Relaxed structures: Cmc21 K2S3(010) on Fm-3m MgS(100)

1 cell of K2S3(010) on 4 of MgS(100), with [001] along [011]; the film is strained by +0.7% and −0.3% in the plane and +0.1% along its normal. The learned potential PET-MAD placed the film on the substrate, for up to three pairs of terminations. DFT then relaxed up to 6 Å on each side of the interface, with the rest of the substrate held and the rest of the film rigid, and the same atoms of each slab alone.

The strained slab of Cmc21 K2S3(010) alone (16 K and 24 S atoms), relaxed in r2SCAN+rVV10:
40
Lattice="7.3259 0 0 0 7.3259 0 0 0 32" pbc="T T F"
K 2.28 1.83 7.078
K 4.621 5.496 7.213
S 7.272 3.826 7.664
S 7.269 7.166 7.667
S 1.141 5.497 8.072
S 4.803 1.835 9.034
S 3.613 0.158 9.469
S 3.608 3.51 9.466
K 0.718 1.83 10.037
K 6.179 5.486 10.301
K 2.453 5.51 11.785
K 4.441 1.843 12.099
S 7.226 0.16 12.645
S 7.3 3.505 12.64
S 1.113 1.808 13.086
S 4.776 5.473 13.974
S 3.566 3.824 14.414
S 3.635 7.167 14.422
K 0.778 5.508 14.962
K 6.094 1.839 15.265
K 2.432 1.838 16.732
K 4.441 5.507 17.038
S 7.226 3.823 17.584
S 7.3 7.168 17.58
S 1.113 5.471 18.026
S 4.776 1.81 18.913
S 3.566 0.161 19.353
S 3.635 3.505 19.361
K 0.778 1.845 19.901
K 6.094 5.502 20.204
K 2.492 5.488 21.66
K 4.378 1.826 21.946
S 7.27 0.157 22.539
S 7.266 3.514 22.541
S 1.117 1.835 22.984
S 4.792 5.504 23.903
S 3.621 3.831 24.327
S 3.613 7.169 24.339
K 0.953 5.497 24.773
K 5.936 1.831 24.935

The interface (16 K, 28 Mg and 52 S atoms), relaxed in r2SCAN+rVV10:
96
Lattice="7.3259 0 0 0 7.3259 0 0 0 50.4" pbc="T T F"
S 1.83 1.828 6.719
S 5.493 1.828 6.719
S 1.83 5.491 6.719
S 5.493 5.491 6.719
Mg 3.66 3.662 6.902
Mg 7.323 3.662 6.902
Mg 3.66 7.325 6.902
Mg 7.323 7.325 6.902
Mg 1.831 1.831 9.33
Mg 5.494 1.831 9.33
Mg 1.831 5.494 9.33
Mg 5.494 5.494 9.33
S -0.001 3.66 9.41
S 3.662 3.66 9.41
S -0.001 7.323 9.41
S 3.662 7.323 9.41
Mg 0 0 11.974
Mg 3.663 0 11.974
S 1.831 1.831 11.974
S 5.494 1.831 11.974
Mg 0 3.663 11.974
Mg 3.663 3.663 11.974
S 1.831 5.494 11.974
S 5.494 5.494 11.974
S 0 0 14.564
S 3.663 0 14.564
Mg 1.831 1.831 14.564
Mg 5.494 1.831 14.564
S 0 3.663 14.564
S 3.663 3.663 14.564
Mg 1.831 5.494 14.564
Mg 5.494 5.494 14.564
Mg 0 0 17.154
Mg 3.663 0 17.154
S 1.831 1.831 17.154
S 5.494 1.831 17.154
Mg 0 3.663 17.154
Mg 3.663 3.663 17.154
S 1.831 5.494 17.154
S 5.494 5.494 17.154
S 3.674 3.68 19.676
S 3.675 7.311 19.677
Mg 1.804 1.833 19.756
Mg 5.514 1.834 19.781
S 7.312 3.678 19.807
Mg 1.806 5.496 19.781
Mg 5.518 5.495 19.785
S 7.312 7.314 19.806
Mg 3.66 0.004 22.108
Mg 3.659 3.665 22.107
S 1.879 1.833 22.27
S 5.425 1.835 22.412
S 1.895 5.497 22.429
Mg 0.003 0.01 22.471
Mg 0.007 3.657 22.477
S 5.435 5.495 22.542
S 0.036 0.132 25.14
S 0.07 3.524 25.158
S 1.221 1.814 25.401
K 4.661 1.857 25.511
K 2.481 5.519 25.556
K 6.167 5.537 27.559
K 0.695 1.91 28.161
S 3.573 0.178 28.261
S 3.564 3.585 28.259
S 4.69 1.884 28.74
S 1.073 5.54 29.819
S 7.178 3.89 30.261
S 7.247 7.233 30.269
K 4.391 5.574 30.808
K 2.38 1.904 31.112
K 6.044 1.904 32.579
K 0.728 5.572 32.885
S 3.512 3.889 33.431
S 3.586 7.233 33.426
S 4.725 5.536 33.872
S 1.062 1.876 34.76
S 7.178 0.227 35.2
S 7.247 3.57 35.208
K 4.391 1.911 35.748
K 2.38 5.567 36.051
K 6.044 5.566 37.518
K 0.728 1.909 37.824
S 3.512 0.226 38.37
S 3.586 3.571 38.365
S 4.727 1.874 38.813
S 1.04 5.556 39.769
S 7.206 3.881 40.231
S 7.207 7.234 40.227
K 4.372 5.565 40.663
K 2.36 1.903 40.873
K 5.736 1.89 42.249
K 0.822 5.56 42.914
S 3.484 3.86 43.187
S 3.47 7.273 43.19
S 4.537 5.57 43.714

The strained slab of Cmc21 K2S3(010) alone (16 K and 24 S atoms), relaxed in r2SCAN+rVV10:
40
Lattice="7.3259 0 0 0 7.3259 0 0 0 32" pbc="T T F"
S 0.796 1.913 6.554
S 7.126 0.192 7.193
S 7.112 3.624 7.196
K 4.483 1.901 7.379
K 2.11 5.561 7.971
K 6.028 5.573 9.415
K 0.734 1.907 9.633
S 3.539 0.226 10.086
S 3.535 3.577 10.093
S 4.708 1.902 10.537
S 1.065 5.544 11.507
S 7.175 3.894 11.944
S 7.244 7.237 11.952
K 4.387 5.578 12.491
K 2.377 1.908 12.795
K 6.041 1.908 14.262
K 0.724 5.576 14.568
S 3.509 3.893 15.114
S 3.583 7.238 15.109
S 4.722 5.541 15.555
S 1.059 1.88 16.443
S 7.175 0.231 16.883
S 7.244 3.574 16.891
K 4.387 1.915 17.43
K 2.377 5.571 17.734
K 6.041 5.571 19.201
K 0.724 1.913 19.507
S 3.583 3.575 20.048
S 3.509 0.23 20.053
S 4.724 1.879 20.496
S 1.037 5.56 21.452
S 7.203 3.885 21.914
S 7.203 7.238 21.91
K 4.369 5.57 22.346
K 2.356 1.908 22.556
K 5.732 1.895 23.932
K 0.819 5.564 24.597
S 3.481 3.864 24.87
S 3.467 7.278 24.873
S 4.534 5.575 25.396
